Relaxed structures from a DFT study of Hf on Mo's site in free-standing monolayer 2H-MoTe2

They can include metastable forms and reference structures, such as a clean host or a free molecule. Learned potentials proposed many of the starting structures, and made any amorphous part.

A slab (HfMo35Te72), relaxed in HSE06:
108
Lattice="21.0747 0 0 -10.5374 18.2512 0 0 0 20" pbc="T T F"
Te -8.708 17.195 8.093
Te 3.53 2.028 8.198
Te 7.038 2.032 8.207
Te 10.539 2.029 8.202
Te 14.056 2.022 8.204
Te 0.013 2.14 8.189
Te -1.762 5.136 8.156
Te 1.769 5.103 8.219
Te 5.274 5.074 8.213
Te 8.787 5.072 8.201
Te 12.301 5.066 8.218
Te 15.814 5.067 8.204
Te -3.515 8.121 8.218
Te 0.003 8.128 8.208
Te 3.516 8.127 8.193
Te 7.025 8.112 8.213
Te 10.538 8.106 8.202
Te 14.05 8.11 8.203
Te 5.258 11.143 8.194
Te 8.78 11.147 8.215
Te 12.296 11.14 8.208
Te -5.266 11.153 8.201
Te -1.76 11.163 8.199
Te 1.751 11.157 8.21
Te -7.031 14.183 8.22
Te -3.516 14.198 8.208
Te -0.009 14.195 8.2
Te 3.5 14.185 8.209
Te 7.003 14.168 8.221
Te 10.546 14.179 8.199
Te -5.261 17.248 8.219
Te -1.754 17.235 8.2
Te 1.747 17.235 8.219
Te 5.209 17.209 8.157
Te 8.691 17.169 8.19
Te 17.6 2.006 8.273
Mo 3.511 0.023 9.998
Mo 7.048 0.006 9.995
Mo 10.527 0.006 9.994
Mo 5.276 3.034 9.995
Mo 12.299 3.022 9.994
Mo 15.792 3.05 9.997
Mo 1.831 3.073 9.997
Mo 8.793 3.051 9.994
Mo -1.716 3.202 9.999
Mo -3.498 6.075 9.995
Mo -0.033 6.1 9.996
Mo 3.525 6.125 9.995
Mo 7.035 6.08 9.994
Mo 10.536 6.084 9.994
Mo 14.069 6.089 9.995
Mo -1.751 9.146 9.994
Mo 1.766 9.128 9.994
Mo 5.258 9.132 9.994
Mo 8.789 9.118 9.995
Mo 12.292 9.111 9.995
Mo 15.795 9.132 9.994
Mo 6.995 12.136 9.997
Mo 14.057 12.144 9.996
Mo -3.512 12.166 9.994
Mo -0.011 12.174 9.993
Mo 3.516 12.159 9.995
Mo 10.548 12.165 9.997
Mo 8.793 15.129 9.999
Mo -5.268 15.209 9.996
Mo -1.754 15.21 9.994
Mo 1.742 15.195 9.995
Mo 5.238 15.23 9.997
Mo 12.272 15.199 9.999
Mo 6.907 18.137 10
Hf -10.445 18.198 10.002
Mo 3.528 18.245 9.996
Te 17.598 2.008 11.725
Te 3.532 2.029 11.796
Te 7.039 2.032 11.782
Te 10.538 2.028 11.786
Te 14.054 2.023 11.788
Te 0.014 2.144 11.811
Te -1.763 5.14 11.837
Te 1.77 5.105 11.773
Te 5.274 5.075 11.776
Te 8.787 5.072 11.786
Te 12.3 5.066 11.771
Te 15.813 5.069 11.787
Te -3.515 8.123 11.771
Te 0.003 8.13 11.78
Te 3.516 8.127 11.796
Te 7.025 8.111 11.776
Te 10.538 8.105 11.787
Te 14.05 8.11 11.786
Te 5.256 11.142 11.797
Te 8.78 11.145 11.778
Te 12.298 11.138 11.783
Te -5.264 11.153 11.788
Te -1.759 11.163 11.787
Te 1.75 11.157 11.777
Te -7.029 14.182 11.773
Te -3.514 14.197 11.781
Te -0.01 14.194 11.788
Te 3.498 14.184 11.782
Te 7.001 14.166 11.775
Te 10.547 14.178 11.798
Te -5.259 17.248 11.772
Te -1.754 17.234 11.788
Te 1.745 17.235 11.771
Te 5.205 17.209 11.839
Te 8.688 17.167 11.812
Te -8.706 17.194 11.907

A slab (HfMo35Te72), relaxed in HSE06:
108
Lattice="21.0747 0 0 -10.5374 18.2512 0 0 0 20" pbc="T T F"
Te 3.518 2.03 8.205
Te 7.03 2.028 8.215
Te 10.535 2.03 8.208
Te 14.046 2.024 8.208
Te -0.001 2.15 8.163
Te -1.767 5.133 8.171
Te 1.768 5.099 8.217
Te 5.272 5.074 8.214
Te 8.783 5.071 8.205
Te 12.294 5.069 8.215
Te 15.805 5.077 8.208
Te -3.514 8.124 8.213
Te 0.004 8.127 8.211
Te 3.515 8.123 8.198
Te 7.025 8.108 8.207
Te 10.536 8.112 8.215
Te 14.048 8.111 8.202
Te -5.259 11.147 8.213
Te 5.261 11.141 8.208
Te 12.299 11.149 8.208
Te -1.751 11.157 8.201
Te 1.753 11.155 8.205
Te 8.776 11.152 8.208
Te -6.976 14.155 8.17
Te -3.498 14.193 8.213
Te 0 14.192 8.206
Te 3.501 14.189 8.216
Te 6.971 14.153 8.163
Te -8.676 17.174 8.161
Te -5.237 17.233 8.218
Te -1.744 17.234 8.198
Te 1.743 17.237 8.209
Te 5.207 17.212 8.164
Te 8.673 17.174 8.19
Te 17.576 2.027 8.252
Te 10.543 14.209 8.253
Hf 0.033 0.017 10.001
Mo 3.566 0.02 9.999
Mo 10.532 0.002 9.997
Mo 5.267 3.041 9.998
Mo 8.787 3.049 9.997
Mo 12.293 3.032 9.997
Mo 1.801 3.078 9.999
Mo 15.788 3.054 9.997
Mo -1.753 3.178 9.998
Mo -3.509 6.093 9.997
Mo -0.022 6.1 9.997
Mo 3.522 6.119 9.997
Mo 7.034 6.084 9.997
Mo 10.534 6.082 9.997
Mo 14.053 6.093 9.997
Mo -1.753 9.142 9.997
Mo 1.766 9.134 9.996
Mo 5.267 9.12 9.996
Mo 8.772 9.13 9.996
Mo 12.303 9.125 9.997
Mo 15.798 9.121 9.997
Mo 10.539 12.146 9.997
Mo -7.016 12.167 9.997
Mo -3.497 12.162 9.997
Mo -0.001 12.167 9.996
Mo 3.507 12.158 9.996
Mo 7.009 12.168 9.996
Mo -8.66 15.144 9.999
Mo 8.656 15.113 9.997
Mo -5.267 15.183 9.998
Mo -1.744 15.215 9.997
Mo 1.746 15.21 9.996
Mo 5.271 15.21 9.996
Mo -3.476 18.242 9.998
Mo 3.507 18.238 9.996
Mo 6.88 18.192 9.997
Te 17.576 2.027 11.744
Te 10.542 14.209 11.742
Te 3.519 2.031 11.793
Te 7.031 2.028 11.78
Te 10.535 2.03 11.786
Te 14.046 2.024 11.785
Te -0.002 2.152 11.835
Te -1.767 5.134 11.824
Te 1.768 5.101 11.778
Te 5.272 5.075 11.78
Te 8.783 5.071 11.789
Te 12.294 5.068 11.779
Te 15.804 5.077 11.786
Te -3.514 8.124 11.781
Te 0.004 8.127 11.782
Te 3.515 8.124 11.795
Te 7.025 8.108 11.786
Te 10.536 8.113 11.779
Te 14.048 8.111 11.792
Te -5.259 11.147 11.781
Te 5.261 11.141 11.784
Te 12.299 11.149 11.786
Te -1.75 11.157 11.792
Te 1.753 11.155 11.787
Te 8.775 11.152 11.785
Te -6.976 14.154 11.826
Te -3.497 14.192 11.782
Te 0 14.192 11.787
Te 3.501 14.189 11.775
Te 6.971 14.153 11.828
Te -8.674 17.173 11.839
Te -5.235 17.233 11.779
Te -1.743 17.234 11.796
Te 1.743 17.237 11.784
Te 5.207 17.212 11.829
Te 8.671 17.172 11.806

A slab (HfMo35Te72, charge +2, net moment 2 μB), relaxed in HSE06:
108
Lattice="21.0747 0 0 -10.5374 18.2512 0 0 0 20" pbc="T T F"
Te 3.51 2.028 8.238
Te 7.034 2.027 8.215
Te 10.538 2.029 8.2
Te 14.043 2.026 8.214
Te 17.569 2.026 8.235
Te 0 2.17 8.181
Te -1.769 5.137 8.173
Te 1.772 5.137 8.172
Te 5.271 5.077 8.203
Te 8.78 5.071 8.211
Te 12.295 5.07 8.211
Te 15.805 5.075 8.206
Te -3.516 8.124 8.206
Te 0 8.126 8.216
Te 3.518 8.124 8.21
Te 7.029 8.109 8.205
Te 10.537 8.111 8.215
Te 14.047 8.11 8.201
Te -5.262 11.14 8.21
Te 5.262 11.141 8.213
Te 8.774 11.149 8.205
Te 12.3 11.148 8.208
Te -1.751 11.156 8.204
Te 1.754 11.155 8.206
Te 6.975 14.149 8.169
Te -6.975 14.152 8.166
Te -3.499 14.19 8.22
Te 0.001 14.189 8.205
Te 3.5 14.19 8.221
Te 10.537 14.194 8.245
Te -8.657 17.167 8.182
Te -5.206 17.214 8.169
Te -1.741 17.237 8.206
Te 1.743 17.235 8.207
Te 5.206 17.213 8.172
Te 8.657 17.166 8.183
Mo 10.54 0.009 10.001
Mo 8.796 3.041 10
Mo 12.281 3.038 10
Mo 5.281 3.058 10
Mo 15.799 3.05 9.999
Mo -1.782 3.182 9.999
Mo 1.78 3.184 9.999
Mo -3.515 6.1 9.999
Mo 0.003 6.085 10
Mo 3.517 6.097 10.001
Mo 7.017 6.087 10.001
Mo 10.538 6.079 10
Mo 14.056 6.092 9.999
Mo -1.761 9.137 10.001
Mo 1.759 9.136 10.002
Mo 5.278 9.115 10.002
Mo 8.773 9.131 10.001
Mo 12.304 9.124 10
Mo 15.799 9.113 10
Mo 10.535 12.137 10.001
Mo -7.011 12.171 10
Mo -3.506 12.155 10
Mo 0.002 12.164 10.002
Mo 3.506 12.157 10.003
Mo 7.014 12.166 10.002
Mo -8.667 15.115 9.999
Mo 8.667 15.116 10.001
Mo -5.275 15.208 9.999
Mo -1.737 15.214 10.001
Mo 1.738 15.213 10.002
Mo 5.275 15.206 10.002
Hf -10.536 18.248 9.999
Mo -6.886 18.207 9.999
Mo -3.504 18.233 10
Mo 3.502 18.237 10.001
Mo 6.887 18.207 10
Te 3.509 2.028 11.761
Te 7.033 2.027 11.784
Te 10.538 2.029 11.801
Te 14.043 2.027 11.786
Te 17.569 2.026 11.764
Te 0 2.17 11.816
Te -1.77 5.137 11.826
Te 1.772 5.136 11.829
Te 5.27 5.075 11.798
Te 8.781 5.071 11.79
Te 12.295 5.07 11.789
Te 15.805 5.075 11.792
Te -3.517 8.123 11.794
Te -0.001 8.124 11.786
Te 3.517 8.123 11.794
Te 7.03 8.108 11.798
Te 10.538 8.111 11.786
Te 14.048 8.109 11.798
Te -5.262 11.14 11.79
Te 5.263 11.14 11.793
Te 8.776 11.149 11.798
Te 12.301 11.148 11.792
Te -1.753 11.155 11.798
Te 1.754 11.155 11.799
Te -6.975 14.152 11.833
Te -3.5 14.19 11.78
Te 0 14.189 11.799
Te 3.5 14.191 11.784
Te 6.977 14.15 11.834
Te 10.538 14.195 11.755
Te -8.657 17.168 11.815
Te -5.207 17.215 11.83
Te -1.742 17.237 11.795
Te 1.743 17.237 11.796
Te 5.207 17.215 11.83
Te 8.658 17.167 11.816

A slab (HfMo35Te72, charge -1, net moment 1 μB), relaxed in r2SCAN+rVV10:
108
Lattice="21.2375 0 0 -10.6187 18.3922 0 0 0 20" pbc="T T F"
Te -8.765 17.322 8.13
Te 3.542 2.038 8.21
Te 7.084 2.041 8.207
Te 10.62 2.042 8.203
Te 14.163 2.038 8.203
Te 0.005 2.142 8.173
Te 1.781 5.14 8.204
Te 5.309 5.11 8.209
Te 8.851 5.109 8.204
Te 12.394 5.106 8.212
Te 15.936 5.109 8.204
Te -1.773 5.167 8.166
Te -3.539 8.184 8.209
Te 0.005 8.189 8.206
Te 3.543 8.187 8.196
Te 7.079 8.175 8.208
Te 10.62 8.173 8.204
Te 14.161 8.175 8.204
Te -5.299 11.237 8.199
Te -1.766 11.243 8.2
Te 1.768 11.241 8.204
Te 5.301 11.232 8.196
Te 8.848 11.24 8.21
Te 12.393 11.237 8.208
Te -7.063 14.286 8.206
Te -3.53 14.3 8.204
Te -0.001 14.3 8.2
Te 3.53 14.294 8.206
Te 7.058 14.281 8.206
Te 10.625 14.306 8.21
Te 5.258 17.345 8.167
Te 8.767 17.318 8.173
Te -5.285 17.366 8.206
Te -1.762 17.364 8.199
Te 1.762 17.365 8.209
Te 17.726 2.028 8.254
Mo 10.615 -0.001 9.998
Mo 1.809 3.117 9.999
Mo 5.314 3.063 9.999
Mo 8.856 3.067 9.998
Mo 12.392 3.053 9.998
Mo 15.918 3.071 9.999
Mo -1.752 3.201 9.999
Mo -3.53 6.137 9.999
Mo -0.015 6.147 9.999
Mo 7.083 6.13 9.999
Mo 10.619 6.131 9.998
Mo 14.171 6.134 9.998
Mo 3.545 6.163 9.999
Mo -5.31 9.201 9.998
Mo -1.764 9.21 9.998
Mo 1.778 9.203 9.999
Mo 5.303 9.2 9.999
Mo 8.852 9.194 9.999
Mo 12.391 9.19 9.999
Mo -7.06 12.243 9.999
Mo 7.055 12.241 9.999
Mo -3.53 12.256 9.999
Mo -0.002 12.263 9.999
Mo 3.539 12.252 9.999
Mo 10.624 12.259 10
Mo -8.825 15.294 10
Mo -5.292 15.317 9.999
Mo -1.76 15.322 9.999
Mo 1.761 15.316 9.999
Mo 5.287 15.332 10
Mo 8.826 15.269 10
Mo 6.972 18.31 10
Hf -10.572 18.366 10.001
Mo -7.038 18.387 10
Mo -3.514 18.385 9.999
Mo 3.539 18.382 9.999
Te 17.726 2.028 11.745
Te 3.542 2.038 11.788
Te 7.085 2.042 11.79
Te 10.62 2.042 11.794
Te 14.162 2.038 11.794
Te 0.005 2.143 11.826
Te 1.781 5.141 11.793
Te 5.309 5.111 11.788
Te 8.851 5.109 11.793
Te 12.394 5.106 11.785
Te 15.936 5.109 11.794
Te -1.773 5.167 11.832
Te -3.539 8.185 11.788
Te 0.005 8.189 11.791
Te 3.543 8.186 11.802
Te 7.079 8.175 11.789
Te 10.62 8.173 11.793
Te 14.161 8.175 11.794
Te -5.299 11.236 11.798
Te -1.766 11.243 11.797
Te 1.767 11.241 11.793
Te 5.301 11.232 11.802
Te 8.848 11.24 11.789
Te 12.393 11.237 11.791
Te -7.063 14.286 11.792
Te -3.53 14.3 11.793
Te -0.001 14.3 11.798
Te 3.53 14.294 11.792
Te 7.058 14.281 11.793
Te 10.625 14.307 11.789
Te 5.257 17.345 11.832
Te 8.766 17.317 11.827
Te -5.284 17.366 11.792
Te -1.762 17.364 11.798
Te 1.762 17.365 11.789
Te -8.765 17.322 11.87

A slab (HfMo35Te72, charge -1, net moment 1 μB), relaxed in HSE06:
108
Lattice="21.0747 0 0 -10.5374 18.2512 0 0 0 20" pbc="T T F"
Te -8.688 17.184 8.132
Te 3.514 2.022 8.219
Te 7.029 2.027 8.216
Te 10.536 2.027 8.211
Te 14.05 2.023 8.211
Te 0.002 2.138 8.178
Te -1.762 5.135 8.168
Te 1.765 5.104 8.213
Te 5.267 5.073 8.217
Te 8.782 5.071 8.212
Te 12.297 5.068 8.221
Te 15.811 5.072 8.211
Te -3.513 8.124 8.218
Te 0.004 8.128 8.214
Te 3.514 8.125 8.203
Te 7.023 8.113 8.216
Te 10.537 8.112 8.213
Te 14.051 8.114 8.211
Te 5.257 11.145 8.203
Te -5.259 11.151 8.207
Te -1.754 11.158 8.207
Te 1.752 11.156 8.212
Te 8.778 11.154 8.218
Te 12.297 11.151 8.216
Te -7.007 14.175 8.212
Te -3.504 14.191 8.213
Te -0.003 14.191 8.207
Te 3.5 14.184 8.215
Te 6.998 14.169 8.213
Te 10.543 14.198 8.221
Te -5.242 17.233 8.212
Te -1.749 17.231 8.207
Te 1.745 17.233 8.218
Te 5.209 17.21 8.168
Te 8.684 17.177 8.174
Te 17.588 2.013 8.269
Mo 10.531 0.001 9.999
Mo 5.272 3.041 9.999
Mo 8.788 3.045 9.999
Mo 12.294 3.029 9.999
Mo 1.797 3.097 10
Mo 15.788 3.052 10
Mo -1.74 3.194 10
Mo -3.504 6.091 10
Mo -0.02 6.103 9.999
Mo 3.517 6.118 9.999
Mo 7.027 6.084 9.999
Mo 10.535 6.085 9.999
Mo 14.061 6.091 10
Mo -5.272 9.131 9.999
Mo -1.751 9.141 9.999
Mo 1.763 9.133 9.999
Mo 5.26 9.13 9.999
Mo 8.782 9.124 10
Mo 12.295 9.119 10
Mo -7.005 12.149 10
Mo 6.996 12.145 10
Mo -3.505 12.162 9.999
Mo -0.004 12.17 9.999
Mo 3.51 12.157 10
Mo 10.541 12.165 10
Mo 8.752 15.147 10
Mo -8.752 15.172 10
Mo -5.252 15.201 9.999
Mo -1.747 15.206 9.999
Mo 1.745 15.198 9.999
Mo 5.242 15.217 10
Hf -10.496 18.223 10.001
Mo -6.977 18.246 10
Mo -3.486 18.244 9.999
Mo 3.509 18.242 10
Mo 6.902 18.16 10
Te 17.588 2.013 11.731
Te 3.514 2.022 11.779
Te 7.029 2.027 11.782
Te 10.536 2.027 11.788
Te 14.05 2.023 11.788
Te 0.002 2.14 11.822
Te -1.762 5.135 11.832
Te 1.765 5.105 11.785
Te 5.267 5.073 11.782
Te 8.781 5.071 11.787
Te 12.297 5.068 11.778
Te 15.811 5.072 11.788
Te -3.513 8.124 11.781
Te 0.004 8.128 11.785
Te 3.514 8.125 11.795
Te 7.023 8.113 11.783
Te 10.537 8.112 11.786
Te 14.051 8.114 11.788
Te 5.257 11.145 11.796
Te -5.259 11.151 11.792
Te -1.754 11.158 11.791
Te 1.752 11.156 11.787
Te 8.778 11.154 11.782
Te 12.297 11.151 11.783
Te -7.007 14.175 11.787
Te -3.504 14.191 11.786
Te -0.003 14.191 11.792
Te 3.5 14.184 11.785
Te 6.999 14.169 11.786
Te 10.543 14.199 11.778
Te -5.241 17.233 11.787
Te -1.749 17.231 11.792
Te 1.744 17.233 11.781
Te 5.208 17.21 11.831
Te 8.683 17.176 11.827
Te -8.687 17.183 11.868

A slab (HfMo35Te72, charge -2), relaxed in r2SCAN+rVV10:
108
Lattice="21.2375 0 0 -10.6187 18.3922 0 0 0 20" pbc="T T F"
Te 3.525 2.036 8.227
Te 7.077 2.038 8.214
Te 10.619 2.039 8.216
Te 14.16 2.037 8.217
Te 17.711 2.035 8.229
Te -0.001 2.139 8.158
Te -1.776 5.143 8.202
Te 1.775 5.144 8.202
Te 5.303 5.11 8.215
Te 8.846 5.108 8.217
Te 12.39 5.107 8.217
Te 15.933 5.11 8.215
Te -3.537 8.187 8.209
Te 0 8.19 8.213
Te 3.537 8.187 8.211
Te 7.075 8.177 8.217
Te 10.618 8.177 8.217
Te 14.161 8.176 8.215
Te -5.298 11.236 8.209
Te -1.764 11.243 8.212
Te 1.766 11.243 8.214
Te 5.297 11.237 8.213
Te 8.843 11.244 8.218
Te 12.391 11.244 8.215
Te -7.053 14.283 8.2
Te -3.526 14.298 8.212
Te 0.001 14.3 8.213
Te 3.527 14.298 8.217
Te 7.051 14.283 8.206
Te 10.617 14.321 8.23
Te -8.768 17.323 8.156
Te 8.765 17.322 8.159
Te -5.277 17.358 8.201
Te -1.76 17.362 8.21
Te 1.761 17.362 8.212
Te 5.276 17.357 8.206
Hf 0 0 9.998
Mo -1.781 3.133 10.002
Mo 1.78 3.133 10
Mo 5.31 3.066 10.003
Mo 8.849 3.062 10.006
Mo 12.387 3.062 10.007
Mo 15.926 3.067 10.005
Mo 7.076 6.133 10.007
Mo 10.618 6.131 10.007
Mo 14.161 6.133 10.006
Mo -3.539 6.157 10.005
Mo -0.001 6.156 10.004
Mo 3.538 6.157 10.006
Mo -5.303 9.2 10.006
Mo -1.77 9.208 10.007
Mo 1.769 9.208 10.009
Mo 5.302 9.2 10.01
Mo 8.845 9.198 10.008
Mo 12.392 9.198 10.006
Mo -7.058 12.25 10.004
Mo 7.056 12.25 10.009
Mo -3.529 12.257 10.007
Mo 0 12.262 10.01
Mo 3.529 12.256 10.011
Mo 10.618 12.259 10.005
Mo -8.795 15.285 10.001
Mo -5.289 15.314 10.003
Mo -1.761 15.321 10.008
Mo 1.759 15.321 10.011
Mo 5.288 15.315 10.009
Mo 8.794 15.285 10.004
Mo -7.018 18.368 10
Mo -3.517 18.379 10.004
Mo -0.001 18.384 10.008
Mo 3.517 18.378 10.008
Mo 7.015 18.368 10.004
Te 3.522 2.034 11.774
Te 7.074 2.038 11.795
Te 10.618 2.041 11.798
Te 14.161 2.039 11.797
Te 17.714 2.035 11.777
Te 0 2.136 11.842
Te -1.775 5.14 11.805
Te 1.774 5.14 11.805
Te 5.302 5.107 11.795
Te 8.846 5.107 11.797
Te 12.391 5.108 11.797
Te 15.934 5.109 11.795
Te -3.538 8.185 11.803
Te -0.001 8.186 11.801
Te 3.537 8.184 11.805
Te 7.076 8.175 11.799
Te 10.619 8.177 11.797
Te 14.162 8.176 11.797
Te -5.3 11.237 11.802
Te -1.767 11.242 11.805
Te 1.765 11.241 11.807
Te 5.299 11.236 11.807
Te 8.846 11.245 11.798
Te 12.392 11.246 11.795
Te -7.055 14.286 11.804
Te -3.53 14.299 11.8
Te -0.002 14.301 11.806
Te 3.528 14.299 11.804
Te 7.055 14.286 11.81
Te 10.619 14.324 11.776
Te -8.769 17.324 11.843
Te 8.77 17.325 11.844
Te -5.282 17.359 11.803
Te -1.763 17.364 11.804
Te 1.761 17.364 11.807
Te 5.28 17.36 11.809

A slab (HfMo35Te72, charge -2), relaxed in HSE06:
108
Lattice="21.0747 0 0 -10.5374 18.2512 0 0 0 20" pbc="T T F"
Te 3.498 2.019 8.234
Te 7.023 2.023 8.214
Te 10.537 2.025 8.212
Te 14.052 2.023 8.213
Te 17.577 2.02 8.231
Te 0.001 2.131 8.16
Te -1.762 5.104 8.203
Te 1.762 5.104 8.203
Te 5.264 5.07 8.214
Te 8.779 5.069 8.212
Te 12.296 5.069 8.212
Te 15.811 5.071 8.213
Te -3.511 8.124 8.205
Te 0 8.125 8.208
Te 3.51 8.123 8.204
Te 7.022 8.113 8.211
Te 10.538 8.114 8.212
Te 14.053 8.114 8.213
Te -5.258 11.15 8.206
Te 5.257 11.149 8.203
Te -1.753 11.156 8.205
Te 1.752 11.156 8.204
Te 8.778 11.158 8.213
Te 12.297 11.158 8.214
Te -6.998 14.173 8.204
Te -3.501 14.189 8.209
Te -0.001 14.191 8.205
Te 3.5 14.189 8.206
Te 6.998 14.173 8.201
Te 10.538 14.213 8.234
Te -8.691 17.185 8.159
Te -5.236 17.226 8.205
Te -1.747 17.23 8.205
Te 1.746 17.23 8.204
Te 5.236 17.226 8.202
Te 8.692 17.185 8.157
Hf 0 -0.002 10.001
Mo 5.271 3.043 9.998
Mo 8.782 3.04 9.996
Mo 12.293 3.04 9.995
Mo 15.803 3.044 9.996
Mo -1.771 3.112 9.998
Mo 1.772 3.112 9.999
Mo -3.514 6.112 9.996
Mo 0 6.11 9.996
Mo 3.514 6.112 9.996
Mo 7.024 6.086 9.996
Mo 10.537 6.084 9.996
Mo 14.051 6.086 9.996
Mo -5.261 9.13 9.996
Mo -1.756 9.137 9.995
Mo 1.756 9.137 9.994
Mo 5.261 9.13 9.994
Mo 8.778 9.126 9.995
Mo 12.297 9.126 9.996
Mo -7.001 12.152 9.997
Mo -3.502 12.162 9.996
Mo 0 12.167 9.994
Mo 3.502 12.162 9.993
Mo 7.001 12.152 9.995
Mo 10.537 12.164 9.997
Mo -8.726 15.162 9.999
Mo -5.246 15.196 9.998
Mo -1.746 15.204 9.995
Mo 1.746 15.204 9.994
Mo 5.246 15.196 9.994
Mo 8.726 15.162 9.997
Mo -6.958 18.229 10
Mo -3.486 18.238 9.997
Mo 0 18.242 9.995
Mo 3.487 18.238 9.995
Mo 6.957 18.229 9.997
Te 3.499 2.02 11.764
Te 7.024 2.023 11.78
Te 10.538 2.024 11.779
Te 14.051 2.023 11.778
Te 17.576 2.02 11.762
Te 0 2.133 11.839
Te -1.762 5.106 11.791
Te 1.763 5.106 11.791
Te 5.264 5.072 11.779
Te 8.78 5.069 11.779
Te 12.295 5.069 11.779
Te 15.811 5.071 11.779
Te -3.51 8.124 11.787
Te 0 8.127 11.782
Te 3.51 8.125 11.785
Te 7.021 8.114 11.778
Te 10.537 8.114 11.779
Te 14.053 8.113 11.78
Te -5.256 11.149 11.787
Te 5.256 11.149 11.784
Te -1.751 11.156 11.784
Te 1.752 11.156 11.783
Te 8.777 11.157 11.779
Te 12.297 11.157 11.78
Te -6.997 14.172 11.793
Te -3.499 14.188 11.784
Te 0.001 14.19 11.784
Te 3.5 14.188 11.781
Te 6.996 14.172 11.789
Te 10.536 14.212 11.762
Te -8.689 17.184 11.843
Te -5.234 17.225 11.792
Te -1.745 17.229 11.787
Te 1.747 17.229 11.785
Te 5.234 17.224 11.789
Te 8.688 17.184 11.839

A slab (HfMo35Te72, charge +1, net moment 1 μB), relaxed in HSE06:
108
Lattice="21.0747 0 0 -10.5374 18.2512 0 0 0 20" pbc="T T F"
Te 3.509 2.026 8.245
Te 7.033 2.026 8.211
Te 10.537 2.032 8.203
Te 14.041 2.026 8.21
Te 17.565 2.028 8.242
Te 0 2.169 8.18
Te -1.769 5.135 8.17
Te 1.769 5.136 8.169
Te 5.271 5.078 8.211
Te 8.781 5.07 8.214
Te 12.293 5.07 8.214
Te 15.803 5.078 8.211
Te -3.52 8.124 8.21
Te 0 8.125 8.222
Te 3.52 8.124 8.21
Te 7.029 8.11 8.204
Te 10.537 8.111 8.214
Te 14.045 8.109 8.202
Te -5.262 11.141 8.21
Te 5.262 11.142 8.211
Te 8.775 11.147 8.21
Te 12.299 11.147 8.211
Te -1.752 11.156 8.204
Te 1.752 11.156 8.206
Te -6.975 14.152 8.17
Te -3.501 14.189 8.222
Te 0 14.19 8.206
Te 3.501 14.188 8.22
Te 6.976 14.152 8.173
Te 10.538 14.198 8.243
Te -8.659 17.167 8.18
Te -5.205 17.215 8.169
Te -1.742 17.237 8.21
Te 1.742 17.237 8.211
Te 5.207 17.216 8.172
Te 8.663 17.169 8.187
Hf 0.009 0.005 10
Mo 10.537 0.013 10
Mo 8.787 3.035 10
Mo 12.287 3.035 10
Mo 5.287 3.052 10
Mo 15.787 3.051 10
Mo -1.785 3.188 10
Mo 1.784 3.19 10
Mo -3.505 6.096 10
Mo 0.001 6.076 10
Mo 3.504 6.096 10
Mo 7.022 6.092 10
Mo 10.536 6.083 10
Mo 14.051 6.093 10
Mo -1.765 9.138 10
Mo 1.765 9.138 10
Mo 5.28 9.119 10.001
Mo 8.773 9.124 10
Mo 12.302 9.123 10
Mo 15.793 9.118 10
Mo 10.536 12.146 10
Mo -7.011 12.168 10
Mo -3.506 12.153 10
Mo -0.001 12.167 10
Mo 3.505 12.156 10.001
Mo 7.012 12.166 10.001
Mo -8.669 15.113 10
Mo 8.672 15.117 10
Mo -5.275 15.214 10
Mo -1.741 15.211 10
Mo 1.743 15.209 10
Mo 5.271 15.21 10
Mo -6.883 18.201 10
Mo -3.506 18.238 10
Mo 3.504 18.241 10
Mo 6.891 18.203 10
Te 3.509 2.026 11.755
Te 7.033 2.026 11.789
Te 10.537 2.032 11.797
Te 14.041 2.026 11.79
Te 17.564 2.028 11.757
Te 0 2.169 11.82
Te -1.769 5.135 11.83
Te 1.769 5.136 11.831
Te 5.271 5.078 11.789
Te 8.781 5.07 11.786
Te 12.293 5.07 11.785
Te 15.803 5.078 11.788
Te -3.52 8.124 11.789
Te 0 8.125 11.778
Te 3.52 8.124 11.79
Te 7.029 8.109 11.797
Te 10.537 8.111 11.785
Te 14.045 8.109 11.797
Te -5.262 11.141 11.789
Te 5.262 11.141 11.79
Te 8.775 11.147 11.79
Te 12.299 11.147 11.788
Te -1.753 11.156 11.796
Te 1.752 11.156 11.795
Te -6.975 14.152 11.83
Te -3.501 14.189 11.778
Te 0 14.191 11.795
Te 3.501 14.189 11.781
Te 6.976 14.152 11.828
Te 10.538 14.198 11.757
Te -8.658 17.167 11.82
Te -5.205 17.215 11.831
Te -1.742 17.237 11.79
Te 1.742 17.237 11.789
Te 5.207 17.216 11.828
Te 8.662 17.169 11.813
